Relaxed structures: Fm-3m CaS(100) on Fm-3m Li2S(111)

5 cells of CaS(100) on 6 of Li2S(111), with [011] along [10-1]; the film is strained by +3.5% and −0.4% in the plane and −0.4% along its normal. The learned potential PET-MAD placed the film on the substrate, for up to three pairs of terminations. DFT then relaxed up to 6 Å on each side of the interface, with the rest of the substrate held and the rest of the film rigid, and the same atoms of each slab alone.

The interface (35 Ca, 72 Li and 71 S atoms), relaxed in r2SCAN+rVV10:
178
Lattice="4.0021 0 0 0 20.7954 0 0 0 50.4" pbc="T T F"
Li 0.004 0.002 6.624
Li 2.005 3.468 6.624
Li 0.004 6.934 6.624
Li 2.005 10.399 6.624
Li 0.004 13.865 6.624
Li 2.005 17.331 6.624
S 2.005 1.157 7.284
S 0.004 4.623 7.284
S 2.005 8.089 7.284
S 0.004 11.555 7.284
S 2.005 15.021 7.284
S 0.004 18.486 7.284
Li 0.004 2.313 8.129
Li 2.005 5.779 8.129
Li 0.004 9.245 8.129
Li 2.005 12.711 8.129
Li 0.004 16.177 8.129
Li 2.005 19.643 8.129
Li 2.002 1.155 9.741
Li 0.001 4.621 9.741
Li 2.002 8.086 9.741
Li 0.001 11.553 9.741
Li 2.002 15.018 9.741
Li 0.001 18.484 9.741
S 0.001 2.311 10.568
S 2.002 5.777 10.568
S 0.001 9.242 10.568
S 2.002 12.708 10.568
S 0.001 16.174 10.568
S 2.002 19.64 10.568
Li 0 0 11.368
Li 2.001 3.466 11.368
Li 0 6.932 11.368
Li 2.001 10.398 11.368
Li 0 13.864 11.368
Li 2.001 17.329 11.368
Li 0 2.311 13.002
Li 2.001 5.777 13.002
Li 0 9.242 13.002
Li 2.001 12.708 13.002
Li 0 16.174 13.002
Li 2.001 19.64 13.002
S 0 0 13.819
S 2.001 3.466 13.819
S 0 6.932 13.819
S 2.001 10.398 13.819
S 0 13.864 13.819
S 2.001 17.329 13.819
Li 2.001 1.155 14.636
Li 0 4.621 14.636
Li 2.001 8.087 14.636
Li 0 11.553 14.636
Li 2.001 15.019 14.636
Li 0 18.485 14.636
Li 0 0 16.27
Li 2.001 3.466 16.27
Li 0 6.932 16.27
Li 2.001 10.398 16.27
Li 0 13.864 16.27
Li 2.001 17.329 16.27
S 2.001 1.155 17.087
S 0 4.621 17.087
S 2.001 8.087 17.087
S 0 11.553 17.087
S 2.001 15.019 17.087
S 0 18.485 17.087
Li 0 2.311 17.904
Li 2.001 5.777 17.904
Li 0 9.242 17.904
Li 2.001 12.708 17.904
Li 0 16.174 17.904
Li 2.001 19.64 17.904
Li 2.001 1.155 19.538
Li 0 4.621 19.538
Li 2.001 8.087 19.538
Li 0 11.553 19.538
Li 2.001 15.019 19.538
Li 0 18.485 19.538
S 1.981 12.71 20.243
S 4 9.23 20.296
S 0.026 16.173 20.318
S 0.025 2.312 20.431
S 1.99 5.794 20.42
S 1.991 19.627 20.407
Li 1.996 10.417 21.017
Li 3.968 13.868 21.035
Li 3.98 6.952 21.208
Li 2.046 17.281 21.193
Li 2.042 3.481 21.276
Li 3.985 20.766 21.272
Li 1.952 12.782 22.574
Li 3.933 9.271 22.657
Li 0.073 16.074 22.746
Li 0.036 2.339 22.92
Li 2.022 5.918 22.897
Li 2.008 19.513 22.898
S 2.034 10.537 23.379
S 3.883 13.806 23.425
S 2.158 17.104 23.664
S 2.172 3.551 23.791
S 3.847 7.167 23.77
Li 0.042 11.576 23.785
S 3.899 20.675 23.793
Li 1.816 14.67 24.384
Li 1.825 1.17 24.516
Li 0.282 4.924 24.526
Li 1.693 8.55 24.479
Li 0.235 18.237 24.476
Ca 3.055 3.38 26.839
S 1.117 5.434 26.833
Ca 3.265 7.487 26.822
S 1.183 9.605 26.761
Ca 3.113 11.766 26.813
S 1.225 13.904 26.769
Ca 3.131 16.032 26.832
S 1.058 18.076 26.849
Ca 3.166 20.141 26.823
S 1.162 1.362 26.867
Ca 1.147 1.363 29.649
S 3.143 3.433 29.642
Ca 1.146 5.492 29.629
S 3.163 7.584 29.621
Ca 1.167 9.65 29.585
S 3.166 11.761 29.582
Ca 1.166 13.866 29.59
S 3.149 15.939 29.617
Ca 1.129 18.037 29.631
S 3.138 20.094 29.64
S 1.154 1.365 32.446
Ca 3.155 3.445 32.446
S 1.154 5.524 32.446
Ca 3.155 7.604 32.446
S 1.154 9.683 32.446
Ca 3.155 11.763 32.446
S 1.154 13.842 32.446
Ca 3.155 15.922 32.446
S 1.154 18.001 32.446
Ca 3.155 20.081 32.446
Ca 1.154 1.365 35.278
S 3.155 3.445 35.278
Ca 1.154 5.524 35.278
S 3.155 7.604 35.278
Ca 1.154 9.683 35.278
S 3.155 11.763 35.278
Ca 1.154 13.842 35.278
S 3.155 15.922 35.278
Ca 1.154 18.001 35.278
S 3.155 20.081 35.278
S 1.154 1.365 38.11
Ca 3.155 3.445 38.11
S 1.154 5.524 38.11
Ca 3.155 7.604 38.11
S 1.154 9.683 38.11
Ca 3.155 11.763 38.11
S 1.154 13.842 38.11
Ca 3.155 15.922 38.11
S 1.154 18.001 38.11
Ca 3.155 20.081 38.11
S 3.155 3.444 40.918
S 3.155 7.603 40.918
S 3.155 11.762 40.918
S 3.155 15.921 40.918
S 3.155 20.08 40.918
Ca 1.157 1.365 40.953
Ca 1.157 5.524 40.953
Ca 1.157 9.683 40.953
Ca 1.157 13.842 40.953
Ca 1.157 18.001 40.953
Ca 3.159 3.442 43.693
Ca 3.159 7.601 43.693
Ca 3.159 11.76 43.693
Ca 3.159 15.919 43.693
Ca 3.159 20.078 43.693
S 1.157 1.363 43.776
S 1.157 5.522 43.776
S 1.157 9.681 43.776
S 1.157 13.84 43.776
S 1.157 17.999 43.776

The strained slab of Fm-3m CaS(100) alone (35 Ca and 35 S atoms), relaxed in r2SCAN+rVV10:
70
Lattice="4.0021 0 0 0 20.7954 0 0 0 30.24" pbc="T T F"
S 1.155 1.363 6.621
S 1.155 5.521 6.622
S 1.154 9.68 6.622
S 1.154 13.84 6.622
S 1.155 18 6.622
Ca 3.159 3.441 6.706
Ca 3.16 7.6 6.707
Ca 3.157 11.759 6.707
Ca 3.157 15.918 6.706
Ca 3.156 20.078 6.707
Ca 1.152 1.364 9.445
Ca 1.154 5.522 9.445
Ca 1.152 9.681 9.446
Ca 1.153 13.84 9.447
Ca 1.156 18 9.446
S 3.155 3.444 9.478
S 3.155 7.604 9.479
S 3.154 11.762 9.478
S 3.155 15.921 9.478
S 3.154 20.079 9.478
S 1.154 1.365 12.288
Ca 3.155 3.445 12.288
S 1.154 5.524 12.288
Ca 3.155 7.604 12.288
S 1.154 9.683 12.288
Ca 3.155 11.763 12.288
S 1.154 13.842 12.288
Ca 3.155 15.922 12.288
S 1.154 18.001 12.288
Ca 3.155 20.081 12.288
Ca 1.154 1.365 15.121
S 3.155 3.445 15.121
Ca 1.154 5.524 15.121
S 3.155 7.604 15.121
Ca 1.154 9.683 15.121
S 3.155 11.763 15.121
Ca 1.154 13.842 15.121
S 3.155 15.922 15.121
Ca 1.154 18.001 15.121
S 3.155 20.081 15.121
S 1.154 1.365 17.953
Ca 3.155 3.445 17.953
S 1.154 5.524 17.953
Ca 3.155 7.604 17.953
S 1.154 9.683 17.953
Ca 3.155 11.763 17.953
S 1.154 13.842 17.953
Ca 3.155 15.922 17.953
S 1.154 18.001 17.953
Ca 3.155 20.081 17.953
Ca 1.157 1.365 20.796
S 3.155 3.444 20.761
Ca 1.157 5.524 20.796
S 3.155 7.603 20.761
Ca 1.157 9.683 20.796
S 3.155 11.762 20.761
Ca 1.157 13.842 20.796
S 3.155 15.921 20.761
Ca 1.157 18.001 20.796
S 3.155 20.08 20.761
Ca 3.159 3.442 23.536
Ca 3.159 7.601 23.536
Ca 3.159 11.76 23.536
Ca 3.159 15.919 23.536
Ca 3.159 20.078 23.536
S 1.157 1.363 23.619
S 1.157 5.522 23.619
S 1.157 9.681 23.619
S 1.157 13.84 23.619
S 1.157 17.999 23.619
